Relaxed structures from a DFT study of an adatom of Au on free-standing monolayer 2H-WS2

They can include metastable forms and reference structures, such as a clean host or a free molecule. Learned potentials proposed many of the starting structures, and made any amorphous part.

A slab (AuS72W36, net moment 1 μB), relaxed in rev-vdW-DF2:
109
Lattice="19.0394 0 0 -9.5197 16.4886 0 0 0 19" pbc="T T F"
S -0.001 1.834 6.759
S 3.175 1.834 6.759
S 6.348 1.833 6.761
S 9.52 1.832 6.761
S 12.693 1.832 6.761
S 15.865 1.833 6.761
S -1.587 4.581 6.761
S 1.587 4.58 6.762
S 4.76 4.581 6.761
S 7.933 4.58 6.761
S 11.106 4.58 6.761
S 14.28 4.58 6.761
S -3.173 7.328 6.762
S 0 7.328 6.762
S 3.173 7.328 6.762
S 6.346 7.328 6.762
S 9.52 7.328 6.761
S 12.693 7.328 6.761
S -4.759 10.075 6.761
S -1.586 10.076 6.762
S 1.587 10.076 6.762
S 4.76 10.076 6.762
S 7.932 10.075 6.761
S 11.106 10.075 6.761
S -6.345 12.822 6.759
S -3.173 12.825 6.762
S 0 12.824 6.762
S 3.173 12.824 6.762
S 6.347 12.825 6.762
S 9.519 12.822 6.759
S -7.933 15.573 6.754
S -4.757 15.573 6.759
S -1.585 15.572 6.761
S 1.587 15.572 6.762
S 4.759 15.572 6.761
S 7.931 15.573 6.759
W -0.003 0.002 8.332
W 3.176 0.002 8.332
W 6.349 0 8.336
W 9.52 0 8.337
W 12.693 0 8.337
W 15.865 0 8.336
W -1.588 2.749 8.336
W 1.587 2.747 8.337
W 4.761 2.749 8.336
W 7.934 2.748 8.336
W 11.106 2.748 8.337
W 14.279 2.748 8.337
W -3.173 5.496 8.337
W 0 5.496 8.337
W 3.174 5.496 8.337
W 6.347 5.496 8.337
W 9.52 5.496 8.337
W 12.693 5.496 8.337
W -4.76 8.244 8.337
W -1.587 8.244 8.337
W 1.587 8.244 8.338
W 4.76 8.244 8.337
W 7.933 8.244 8.337
W 11.106 8.244 8.336
W -6.346 10.991 8.336
W -3.173 10.992 8.337
W 0 10.992 8.337
W 3.173 10.992 8.338
W 6.347 10.992 8.337
W 9.519 10.991 8.336
W -7.933 13.737 8.332
W -4.761 13.741 8.337
W -1.587 13.741 8.337
W 1.587 13.741 8.337
W 4.76 13.741 8.337
W 7.934 13.741 8.337
S -0.002 1.833 9.913
S 3.175 1.833 9.913
S 6.347 1.832 9.912
S 9.52 1.832 9.912
S 12.693 1.832 9.912
S 15.866 1.832 9.912
S -1.587 4.581 9.913
S 1.587 4.579 9.913
S 4.76 4.58 9.912
S 7.933 4.58 9.912
S 11.106 4.58 9.912
S 14.279 4.58 9.912
S -3.173 7.328 9.913
S 0 7.328 9.913
S 3.173 7.328 9.913
S 6.347 7.328 9.913
S 9.52 7.328 9.912
S 12.693 7.328 9.912
S -4.76 10.076 9.912
S -1.587 10.076 9.913
S 1.587 10.076 9.913
S 4.76 10.076 9.913
S 7.933 10.076 9.913
S 11.107 10.075 9.912
S -6.346 12.822 9.912
S -3.174 12.825 9.912
S 0 12.825 9.913
S 3.173 12.825 9.913
S 6.347 12.825 9.913
S 9.52 12.822 9.913
S -7.932 15.572 9.884
S -4.758 15.574 9.912
S -1.586 15.573 9.912
S 1.587 15.573 9.913
S 4.759 15.573 9.913
S 7.932 15.574 9.913
Au -7.903 15.56 12.246

A slab (AuS162W81, net moment 1 μB), relaxed in r2SCAN+rVV10:
244
Lattice="28.5298 0 0 -14.2649 24.7075 0 0 0 19" pbc="T T F"
S -0.002 1.834 6.795
S 3.172 1.834 6.795
S 6.341 1.831 6.8
S 9.51 1.83 6.801
S 12.68 1.83 6.801
S 15.85 1.83 6.801
S 19.02 1.83 6.801
S 22.19 1.83 6.801
S 25.359 1.831 6.8
S -1.585 4.577 6.8
S 1.585 4.576 6.801
S 4.756 4.577 6.8
S 7.925 4.575 6.801
S 11.095 4.575 6.801
S 14.265 4.575 6.801
S 17.435 4.575 6.801
S 20.605 4.575 6.801
S 23.775 4.576 6.801
S -3.17 7.321 6.801
S 0 7.321 6.801
S 3.17 7.321 6.801
S 6.34 7.321 6.801
S 9.51 7.321 6.801
S 12.68 7.321 6.801
S 15.85 7.321 6.801
S 19.02 7.321 6.801
S 22.19 7.321 6.801
S -4.755 10.066 6.801
S -1.585 10.066 6.801
S 1.585 10.066 6.801
S 4.755 10.066 6.801
S 7.925 10.066 6.801
S 11.095 10.066 6.801
S 14.265 10.066 6.801
S 17.435 10.066 6.801
S 20.605 10.066 6.801
S -6.34 12.811 6.801
S -3.17 12.811 6.801
S 0 12.811 6.801
S 3.17 12.811 6.801
S 6.34 12.811 6.801
S 9.51 12.811 6.801
S 12.68 12.811 6.801
S 15.85 12.811 6.801
S 19.02 12.811 6.801
S -7.925 15.557 6.801
S -4.755 15.557 6.801
S -1.585 15.557 6.801
S 1.585 15.557 6.801
S 4.755 15.557 6.801
S 7.925 15.557 6.801
S 11.095 15.557 6.801
S 14.265 15.556 6.801
S 17.435 15.556 6.801
S -9.509 18.301 6.8
S -6.34 18.302 6.802
S -3.17 18.302 6.801
S 0 18.302 6.801
S 3.17 18.302 6.801
S 6.34 18.302 6.801
S 9.51 18.302 6.801
S 12.679 18.3 6.8
S 15.85 18.3 6.799
S -11.092 21.044 6.795
S -7.924 21.047 6.801
S -4.755 21.047 6.802
S -1.585 21.047 6.801
S 1.585 21.047 6.801
S 4.755 21.047 6.801
S 7.925 21.047 6.801
S 11.094 21.047 6.8
S 14.262 21.043 6.795
S -12.68 23.792 6.79
S -9.506 23.792 6.795
S -6.338 23.792 6.801
S -3.17 23.792 6.801
S 0 23.792 6.801
S 3.17 23.792 6.801
S 6.34 23.792 6.801
S 9.508 23.792 6.8
S 12.676 23.792 6.795
W 3.175 0.003 8.354
W 6.341 0 8.361
W 9.51 0 8.364
W 12.68 0 8.364
W 15.85 0 8.364
W 19.02 0 8.364
W 22.19 0 8.364
W 25.358 0 8.362
W 28.525 0.003 8.354
W -1.586 2.747 8.362
W 1.585 2.744 8.361
W 4.756 2.746 8.361
W 7.926 2.745 8.363
W 11.095 2.745 8.364
W 14.265 2.745 8.364
W 17.435 2.745 8.364
W 20.605 2.745 8.364
W 23.775 2.746 8.363
W -3.17 5.491 8.364
W 0 5.491 8.363
W 3.17 5.49 8.363
W 6.34 5.49 8.363
W 9.51 5.49 8.364
W 12.68 5.491 8.364
W 15.85 5.491 8.364
W 19.02 5.491 8.364
W 22.19 5.491 8.364
W -4.755 8.236 8.364
W -1.585 8.236 8.364
W 1.585 8.236 8.364
W 4.755 8.236 8.364
W 7.925 8.236 8.364
W 11.095 8.236 8.364
W 14.265 8.236 8.364
W 17.435 8.236 8.364
W 20.605 8.236 8.364
W -6.34 10.981 8.364
W -3.17 10.981 8.364
W 0 10.981 8.364
W 3.17 10.981 8.364
W 6.34 10.981 8.364
W 9.51 10.981 8.364
W 12.68 10.981 8.364
W 15.85 10.981 8.364
W 19.02 10.981 8.364
W -7.925 13.726 8.364
W -4.755 13.726 8.364
W -1.585 13.726 8.364
W 1.585 13.726 8.364
W 4.755 13.726 8.364
W 7.925 13.726 8.364
W 11.095 13.726 8.364
W 14.265 13.726 8.364
W 17.435 13.726 8.364
W -9.51 16.472 8.364
W -6.34 16.472 8.364
W -3.17 16.472 8.364
W 0 16.472 8.364
W 3.17 16.472 8.364
W 6.34 16.472 8.364
W 9.51 16.472 8.364
W 12.68 16.471 8.363
W 15.85 16.471 8.363
W -11.095 19.216 8.361
W -7.926 19.217 8.364
W -4.755 19.217 8.364
W -1.585 19.217 8.364
W 1.585 19.217 8.364
W 4.755 19.217 8.364
W 7.925 19.217 8.364
W 11.095 19.217 8.363
W 14.264 19.215 8.361
W -9.511 21.963 8.362
W -6.34 21.962 8.364
W -3.17 21.962 8.364
W 0 21.962 8.364
W 3.17 21.962 8.364
W 6.34 21.962 8.364
W 9.51 21.962 8.363
W 12.681 21.963 8.361
W 15.85 21.956 8.354
S -0.001 1.829 9.925
S 3.171 1.829 9.925
S 6.34 1.83 9.925
S 9.51 1.83 9.926
S 12.68 1.83 9.926
S 15.85 1.83 9.926
S 19.02 1.83 9.926
S 22.19 1.83 9.926
S 25.36 1.831 9.925
S -1.585 4.576 9.926
S 1.585 4.574 9.925
S 4.755 4.575 9.926
S 7.925 4.575 9.926
S 11.095 4.575 9.926
S 14.265 4.575 9.926
S 17.435 4.575 9.926
S 20.605 4.575 9.926
S 23.775 4.576 9.926
S -3.17 7.321 9.926
S 0 7.32 9.927
S 3.17 7.32 9.926
S 6.34 7.321 9.926
S 9.51 7.321 9.926
S 12.68 7.321 9.926
S 15.85 7.321 9.926
S 19.02 7.321 9.926
S 22.19 7.321 9.926
S -4.755 10.066 9.926
S -1.585 10.066 9.926
S 1.585 10.066 9.926
S 4.755 10.066 9.926
S 7.925 10.066 9.926
S 11.095 10.066 9.926
S 14.265 10.066 9.926
S 17.435 10.066 9.926
S 20.605 10.066 9.926
S -6.34 12.811 9.926
S -3.17 12.811 9.926
S 0 12.811 9.926
S 3.17 12.811 9.926
S 6.34 12.811 9.926
S 9.51 12.811 9.926
S 12.68 12.811 9.926
S 15.85 12.811 9.926
S 19.02 12.811 9.926
S -7.925 15.557 9.927
S -4.755 15.557 9.926
S -1.585 15.557 9.926
S 1.585 15.557 9.926
S 4.755 15.557 9.926
S 7.925 15.557 9.926
S 11.095 15.557 9.926
S 14.265 15.556 9.926
S 17.435 15.557 9.926
S -9.511 18.302 9.926
S -6.34 18.302 9.927
S -3.17 18.302 9.926
S 0 18.302 9.926
S 3.17 18.302 9.926
S 6.34 18.302 9.926
S 9.51 18.302 9.926
S 12.68 18.301 9.926
S 15.85 18.302 9.925
S -11.097 21.047 9.925
S -7.927 21.048 9.926
S -4.755 21.047 9.927
S -1.585 21.047 9.926
S 1.585 21.047 9.926
S 4.755 21.047 9.926
S 7.925 21.047 9.927
S 11.097 21.048 9.925
S 14.266 21.047 9.924
S -12.679 23.792 9.89
S -9.511 23.794 9.925
S -6.34 23.793 9.926
S -3.17 23.793 9.927
S 0 23.792 9.926
S 3.17 23.792 9.926
S 6.34 23.792 9.926
S 9.51 23.793 9.926
S 12.68 23.793 9.925
Au -12.63 23.776 12.21

A slab (AuS72W36, charge -1), relaxed in rev-vdW-DF2:
109
Lattice="19.0394 0 0 -9.5197 16.4886 0 0 0 19" pbc="T T F"
S 0 1.818 6.828
S 3.17 1.83 6.813
S 6.345 1.831 6.811
S 9.519 1.831 6.81
S 12.693 1.832 6.811
S 15.869 1.83 6.812
S -1.584 4.575 6.82
S 1.584 4.575 6.82
S 4.756 4.581 6.813
S 7.931 4.581 6.81
S 11.107 4.581 6.81
S 14.282 4.581 6.812
S -3.172 7.329 6.817
S 0 7.327 6.82
S 3.171 7.329 6.817
S 6.344 7.33 6.812
S 9.519 7.33 6.811
S 12.695 7.33 6.812
S -4.764 10.082 6.82
S -1.588 10.077 6.82
S 1.587 10.077 6.819
S 4.763 10.081 6.82
S 7.933 10.08 6.812
S 11.106 10.08 6.812
S -6.359 12.832 6.829
S -3.18 12.825 6.82
S -0.001 12.823 6.817
S 3.179 12.825 6.82
S 6.358 12.831 6.828
S 9.519 12.841 6.82
S -7.948 15.564 6.821
S -4.763 15.571 6.813
S -1.588 15.57 6.813
S 1.587 15.569 6.812
S 4.762 15.571 6.812
S 7.947 15.564 6.819
W 6.346 -0.001 8.386
W 9.519 -0.001 8.387
W 12.692 -0.001 8.385
W 1.588 2.742 8.396
W 4.759 2.749 8.386
W 7.933 2.748 8.384
W 11.106 2.748 8.384
W 14.28 2.749 8.385
W 17.45 2.742 8.395
W -3.173 5.495 8.391
W 0 5.495 8.395
W 3.172 5.495 8.391
W 6.345 5.497 8.387
W 9.519 5.496 8.384
W 12.694 5.497 8.386
W -4.76 8.246 8.391
W -1.587 8.244 8.394
W 1.586 8.244 8.394
W 4.76 8.246 8.391
W 7.932 8.245 8.385
W 11.107 8.245 8.386
W -3.175 10.993 8.395
W 0 10.992 8.394
W 3.174 10.993 8.394
W 6.353 10.994 8.395
W 9.519 11.002 8.377
W 12.686 10.994 8.396
W -4.765 13.745 8.396
W -1.588 13.74 8.391
W 1.587 13.74 8.391
W 4.764 13.745 8.395
W 7.945 13.748 8.417
W 11.093 13.748 8.418
W -6.355 16.484 8.377
W 6.355 16.484 8.376
W 9.519 16.474 8.418
S 0 1.832 9.982
S 3.176 1.824 9.965
S 6.346 1.832 9.959
S 9.519 1.833 9.96
S 12.693 1.832 9.958
S 15.862 1.824 9.964
S -1.588 4.576 9.968
S 1.587 4.577 9.968
S 4.76 4.578 9.964
S 7.934 4.58 9.96
S 11.105 4.58 9.96
S 14.278 4.578 9.963
S -3.175 7.327 9.966
S 0 7.328 9.969
S 3.174 7.328 9.967
S 6.348 7.329 9.964
S 9.519 7.328 9.959
S 12.691 7.329 9.964
S -4.764 10.077 9.968
S -1.587 10.077 9.969
S 1.587 10.077 9.969
S 4.763 10.077 9.967
S 7.942 10.078 9.965
S 11.097 10.077 9.965
S -6.347 12.824 9.982
S -3.176 12.827 9.968
S 0 12.826 9.966
S 3.176 12.827 9.967
S 6.346 12.825 9.982
S 9.519 12.838 10.007
S -7.946 15.566 10.007
S -4.766 15.58 9.965
S -1.588 15.574 9.964
S 1.588 15.574 9.963
S 4.765 15.58 9.964
S 7.944 15.565 10.008
Au 9.534 14.659 12.19

A slab (AuS162W81, charge -1), relaxed in r2SCAN+rVV10:
244
Lattice="28.5298 0 0 -14.2649 24.7075 0 0 0 19" pbc="T T F"
S 0 1.816 6.891
S 3.167 1.829 6.873
S 6.339 1.83 6.874
S 9.509 1.829 6.875
S 12.68 1.829 6.877
S 15.85 1.829 6.878
S 19.02 1.828 6.877
S 22.19 1.83 6.875
S 25.362 1.828 6.874
S -1.582 4.568 6.882
S 1.582 4.568 6.882
S 4.752 4.576 6.875
S 7.923 4.576 6.876
S 11.094 4.575 6.877
S 14.265 4.575 6.877
S 17.436 4.575 6.877
S 20.606 4.576 6.876
S 23.777 4.575 6.876
S -3.168 7.319 6.879
S 0 7.318 6.88
S 3.168 7.319 6.879
S 6.338 7.321 6.878
S 9.509 7.321 6.877
S 12.679 7.321 6.877
S 15.85 7.321 6.877
S 19.021 7.321 6.877
S 22.192 7.321 6.877
S -4.754 10.066 6.878
S -1.584 10.065 6.879
S 1.584 10.065 6.879
S 4.754 10.066 6.879
S 7.923 10.067 6.878
S 11.094 10.067 6.878
S 14.265 10.067 6.877
S 17.436 10.067 6.877
S 20.606 10.067 6.877
S -6.339 12.812 6.878
S -3.169 12.811 6.878
S 0 12.811 6.879
S 3.17 12.812 6.88
S 6.339 12.813 6.88
S 9.509 12.813 6.879
S 12.678 12.813 6.877
S 15.85 12.812 6.876
S 19.021 12.813 6.877
S -7.926 15.559 6.878
S -4.755 15.558 6.878
S -1.585 15.557 6.879
S 1.585 15.557 6.88
S 4.756 15.558 6.881
S 7.925 15.56 6.881
S 11.093 15.559 6.877
S 14.264 15.558 6.875
S 17.436 15.559 6.875
S -9.515 18.308 6.881
S -6.343 18.303 6.879
S -3.171 18.302 6.878
S 0 18.301 6.879
S 3.171 18.302 6.881
S 6.343 18.304 6.882
S 9.514 18.308 6.884
S 12.679 18.305 6.874
S 15.849 18.305 6.873
S -7.933 21.048 6.881
S -4.757 21.046 6.878
S -1.585 21.046 6.878
S 1.586 21.046 6.879
S 4.758 21.046 6.88
S 7.932 21.048 6.884
S -11.108 21.054 6.89
S 11.107 21.054 6.892
S 14.264 21.065 6.882
S -12.696 23.784 6.883
S -9.513 23.791 6.873
S -6.341 23.79 6.874
S -3.171 23.791 6.877
S 0 23.791 6.878
S 3.171 23.791 6.879
S 6.341 23.79 6.877
S 9.512 23.791 6.875
S 12.695 23.783 6.882
W 6.339 -0.001 8.435
W 9.508 -0.002 8.438
W 12.679 -0.001 8.439
W 15.85 -0.001 8.44
W 19.022 -0.002 8.44
W 22.19 0 8.437
W 1.587 2.738 8.445
W 4.754 2.745 8.435
W 7.924 2.745 8.436
W 11.094 2.744 8.438
W 14.265 2.744 8.439
W 17.436 2.744 8.439
W 20.605 2.745 8.438
W 23.775 2.745 8.436
W 26.942 2.738 8.445
W -3.168 5.488 8.441
W 0 5.488 8.444
W 3.168 5.488 8.44
W 6.337 5.49 8.438
W 9.508 5.49 8.439
W 12.679 5.49 8.439
W 15.85 5.49 8.439
W 19.021 5.49 8.439
W 22.192 5.49 8.439
W -4.754 8.235 8.44
W -1.584 8.235 8.442
W 1.584 8.235 8.442
W 4.753 8.235 8.44
W 7.923 8.236 8.44
W 11.094 8.236 8.44
W 14.265 8.236 8.439
W 17.436 8.236 8.439
W 20.606 8.236 8.439
W -6.339 10.982 8.44
W -3.169 10.981 8.441
W 0 10.981 8.441
W 3.169 10.981 8.442
W 6.339 10.982 8.441
W 9.509 10.982 8.44
W 12.679 10.982 8.439
W 15.85 10.982 8.439
W 19.021 10.982 8.439
W -7.925 13.728 8.439
W -4.755 13.727 8.44
W -1.585 13.726 8.441
W 1.585 13.727 8.442
W 4.754 13.727 8.442
W 7.924 13.728 8.442
W 11.094 13.729 8.44
W 14.265 13.727 8.437
W 17.435 13.729 8.438
W -9.511 16.474 8.44
W -6.341 16.473 8.441
W -3.17 16.472 8.441
W 0 16.471 8.441
W 3.17 16.472 8.443
W 6.34 16.473 8.444
W 9.511 16.475 8.442
W 12.68 16.473 8.437
W 15.85 16.473 8.436
W -7.927 19.218 8.442
W -4.756 19.217 8.441
W -1.585 19.216 8.441
W 1.585 19.216 8.442
W 4.756 19.217 8.443
W 7.927 19.218 8.446
W 11.103 19.219 8.446
W 14.265 19.226 8.423
W 17.427 19.219 8.444
W -9.515 21.968 8.444
W -6.343 21.962 8.439
W -3.171 21.961 8.44
W 0 21.961 8.441
W 3.171 21.961 8.441
W 6.343 21.962 8.442
W 9.515 21.968 8.446
W -11.102 24.703 8.423
W 11.103 24.703 8.423
W 12.693 21.971 8.469
W 15.836 21.969 8.469
W 14.263 24.692 8.469
S 0 1.83 10.019
S 3.173 1.82 10.001
S 6.338 1.829 9.997
S 9.508 1.829 10
S 12.679 1.829 10.001
S 15.85 1.829 10.002
S 19.022 1.83 10.001
S 22.191 1.83 9.998
S 25.356 1.82 10.002
S -1.586 4.57 10.005
S 1.585 4.57 10.005
S 4.753 4.572 10.001
S 7.923 4.574 10
S 11.093 4.575 10.001
S 14.265 4.575 10.001
S 17.436 4.575 10.001
S 20.606 4.575 10.001
S 23.776 4.572 10.002
S -3.169 7.319 10.003
S 0 7.319 10.005
S 3.169 7.318 10.003
S 6.338 7.319 10.002
S 9.509 7.32 10.001
S 12.679 7.321 10.001
S 15.85 7.321 10.001
S 19.021 7.321 10.001
S 22.191 7.32 10.001
S -4.755 10.066 10.002
S -1.585 10.065 10.003
S 1.584 10.065 10.004
S 4.754 10.065 10.003
S 7.924 10.066 10.003
S 11.094 10.067 10.002
S 14.265 10.067 10.001
S 17.435 10.067 10.001
S 20.605 10.067 10.002
S -6.34 12.812 10.002
S -3.17 12.811 10.003
S 0 12.811 10.004
S 3.169 12.811 10.004
S 6.34 12.812 10.004
S 9.51 12.813 10.003
S 12.68 12.813 10.001
S 15.85 12.813 10
S 19.019 12.813 10.001
S -7.927 15.558 10.002
S -4.756 15.557 10.003
S -1.586 15.557 10.003
S 1.584 15.557 10.004
S 4.755 15.557 10.005
S 7.926 15.558 10.005
S 11.097 15.56 10.003
S 14.265 15.558 9.998
S 17.433 15.56 10.001
S -9.514 18.304 10.004
S -6.341 18.303 10.004
S -3.171 18.302 10.003
S -0.001 18.302 10.004
S 3.17 18.302 10.005
S 6.341 18.303 10.007
S 9.515 18.304 10.006
S 12.691 18.304 10.002
S 15.84 18.304 10.001
S -11.095 21.047 10.018
S -7.929 21.05 10.003
S -4.758 21.048 10.002
S -1.586 21.047 10.002
S 1.585 21.047 10.004
S 4.757 21.048 10.005
S 11.095 21.047 10.021
S 7.929 21.05 10.006
S 14.265 21.062 10.047
S -12.692 23.786 10.046
S -9.517 23.8 10.001
S -6.344 23.793 10.001
S -3.172 23.792 10.001
S -0.001 23.792 10.002
S 3.171 23.792 10.003
S 6.344 23.793 10.003
S 9.517 23.801 10.002
S 12.693 23.785 10.049
Au 14.267 22.88 12.127
